Relaxed structures: Pbcn CaB2O4(001) on P21/c As2Se3(010)

1 cell of CaB2O4(001) on 1 of As2Se3(010), with [010] along [100]; the film is strained by +4.4% and +0.6% in the plane and −3.5% along its normal. The learned potential PET-MAD placed the film on the substrate, for up to three pairs of terminations. DFT then relaxed up to 6 Å on each side of the interface, with the rest of the substrate held and the rest of the film rigid, and the same atoms of each slab alone.

The interface (20 As, 24 B, 12 Ca, 48 O and 30 Se atoms), relaxed in r2SCAN+rVV10:
134
Lattice="4.3063 0 0 -0.1093 12.1222 0 0 0 56" pbc="T T F"
Se 2.314 10.37 7.331
Se 2.379 4.961 7.487
As 3.853 12.05 8.181
As 3.94 3.297 8.323
Se 0.331 7.639 8.38
Se 2.532 1.573 9.32
As 1.745 9.346 9.415
As 1.745 6.024 9.533
Se 0.171 11.004 10.239
Se 0.216 4.325 10.415
Se 4.123 7.921 12.315
Se 4.177 1.185 12.6
As 2.615 6.195 13.163
As 2.608 2.859 13.381
Se 1.805 10.65 13.428
Se 4.013 4.589 14.388
As 0.4 8.92 14.434
As 0.517 0.134 14.653
Se 1.97 7.246 15.215
Se 2.025 1.86 15.5
Se 2.172 10.262 17.306
Se 2.227 4.877 17.591
As 3.68 11.988 18.154
As 3.797 3.203 18.372
Se 0.184 7.533 18.419
Se 2.391 1.472 19.379
As 1.589 9.264 19.425
As 1.582 5.927 19.644
Se 0.02 10.938 20.206
Se 0.074 4.201 20.491
Se 4.123 7.921 22.297
Se 4.177 1.185 22.582
As 2.615 6.195 23.145
As 2.608 2.859 23.363
Se 1.805 10.65 23.41
Se 4.013 4.589 24.37
As 0.4 8.92 24.416
As 0.517 0.134 24.635
Se 1.97 7.246 25.197
Se 2.025 1.86 25.482
Se 2.322 10.317 27.314
Se 2.322 4.942 27.646
As 3.806 12.085 28.141
As 3.901 3.262 28.375
Se 0.311 7.6 28.521
Se 2.52 1.518 29.401
As 1.754 9.342 29.442
As 1.685 5.96 29.73
Se 0.147 11.006 30.173
Se 0.163 4.222 30.505
O 0.737 6.37 32.531
B 0.305 7.624 32.561
O 3.218 7.817 32.613
O 1.061 8.793 32.574
B 2.461 8.993 32.651
O 2.862 10.241 32.774
Ca 2.784 5.383 33.24
Ca 0.609 11.263 33.34
O 1.279 1.763 33.663
O 3.43 2.755 33.658
B 0.51 2.916 33.84
B 2.666 1.605 33.862
O 0.95 4.137 34.14
O 3.108 0.396 34.195
O 2.793 6.356 35.297
O 0.642 10.231 35.367
B 3.203 7.611 35.492
B 1.05 8.969 35.517
O 0.279 7.815 35.595
O 2.431 8.759 35.623
Ca 0.838 5.232 36.194
Ca 2.928 11.349 36.204
O 2.498 1.768 36.847
O 0.344 2.723 36.827
B 1.113 1.567 36.937
B 3.264 2.923 36.935
O 0.702 0.309 37.09
O 2.85 4.183 37.08
O 0.828 6.362 38.249
O 2.978 10.223 38.245
B 0.406 7.616 38.411
B 2.555 8.968 38.409
O 3.325 7.815 38.52
O 1.17 8.771 38.517
Ca 2.846 5.268 39.139
Ca 0.641 11.331 39.139
O 1.227 1.754 39.76
O 3.38 2.709 39.757
B 2.614 1.554 39.867
B 0.458 2.908 39.868
O 3.042 0.301 40.028
O 0.872 4.164 40.031
O 2.816 6.365 41.196
O 0.658 10.229 41.194
B 3.234 7.62 41.356
B 1.079 8.975 41.356
O 0.313 7.821 41.467
O 2.466 8.775 41.462
Ca 0.843 5.26 42.089
Ca 2.949 11.321 42.083
O 2.522 1.758 42.707
O 0.366 2.712 42.703
B 1.136 1.559 42.813
B 3.285 2.915 42.815
O 0.724 0.303 42.975
O 2.86 4.168 42.977
O 0.828 6.362 44.143
O 2.978 10.223 44.139
B 0.414 7.618 44.298
B 2.564 8.968 44.298
O 3.335 7.815 44.401
O 1.181 8.771 44.402
Ca 2.852 5.304 45.04
Ca 0.642 11.297 45.041
O 1.244 1.754 45.624
O 3.397 2.704 45.623
B 2.628 1.553 45.726
B 0.472 2.906 45.728
O 3.043 0.295 45.887
O 0.885 4.163 45.892
O 2.695 6.438 47.064
O 0.539 10.169 47.065
B 3.136 7.646 47.398
B 0.979 8.958 47.396
O 0.21 7.811 47.606
O 2.362 8.794 47.605
Ca 0.932 5.095 47.962
Ca 2.993 11.472 47.952
O 0.842 0.277 48.629
O 2.64 1.749 48.644
O 0.486 2.708 48.646
O 2.994 4.182 48.623
B 1.246 1.536 48.661
B 3.398 2.921 48.657

The strained slab of Pbcn CaB2O4(001) alone (24 B, 12 Ca and 48 O atoms), relaxed in r2SCAN+rVV10:
84
Lattice="4.3063 0 0 -0.1093 12.1222 0 0 0 30.24" pbc="T T F"
O 0.68 6.35 7.095
B 0.277 7.61 7.078
O 3.188 7.822 7.092
O 1.034 8.781 7.097
B 2.43 8.995 7.073
O 2.834 10.253 7.084
Ca 2.732 5.448 7.766
Ca 0.567 11.172 7.777
O 1.332 1.733 8.131
O 3.485 2.72 8.132
B 2.717 1.572 8.344
B 0.561 2.883 8.344
O 3.161 0.363 8.679
O 1.006 4.089 8.683
O 2.786 6.37 9.833
O 0.63 10.234 9.838
B 3.2 7.625 10.014
B 1.045 8.977 10.014
O 0.276 7.826 10.121
O 2.429 8.777 10.119
Ca 0.834 5.22 10.711
Ca 2.934 11.358 10.707
O 2.5 1.762 11.342
O 0.346 2.716 11.347
B 1.116 1.56 11.445
B 3.266 2.917 11.445
O 0.706 0.302 11.601
O 2.852 4.175 11.596
O 0.829 6.362 12.761
O 2.978 10.223 12.758
B 0.407 7.616 12.923
B 2.556 8.969 12.921
O 3.326 7.815 13.032
O 1.17 8.772 13.03
Ca 2.846 5.268 13.651
Ca 0.641 11.331 13.651
O 1.228 1.754 14.272
O 3.38 2.709 14.269
B 2.615 1.554 14.379
B 0.459 2.908 14.38
O 3.043 0.301 14.54
O 0.873 4.165 14.544
O 2.816 6.365 15.708
O 0.659 10.23 15.706
B 3.235 7.62 15.868
B 1.08 8.975 15.869
O 0.314 7.821 15.979
O 2.467 8.776 15.975
Ca 0.844 5.261 16.601
Ca 2.949 11.321 16.595
O 2.522 1.758 17.219
O 0.366 2.712 17.215
B 1.137 1.559 17.325
B 3.286 2.915 17.327
O 0.724 0.303 17.488
O 2.86 4.168 17.489
O 0.829 6.362 18.655
O 2.978 10.223 18.651
B 0.414 7.618 18.81
B 2.565 8.968 18.811
O 3.335 7.816 18.913
O 1.181 8.771 18.914
Ca 2.852 5.304 19.552
Ca 0.643 11.297 19.553
O 1.245 1.754 20.136
O 3.397 2.704 20.135
B 2.629 1.554 20.238
B 0.473 2.906 20.24
O 3.044 0.295 20.399
O 0.886 4.163 20.404
O 2.695 6.438 21.576
O 0.539 10.169 21.578
B 3.136 7.646 21.91
B 0.98 8.958 21.908
O 0.211 7.811 22.118
O 2.363 8.794 22.117
Ca 0.933 5.095 22.474
Ca 2.993 11.472 22.464
O 0.843 0.277 23.141
O 2.995 4.182 23.135
B 1.246 1.536 23.173
O 2.641 1.749 23.156
O 0.486 2.708 23.158
B 3.399 2.921 23.17
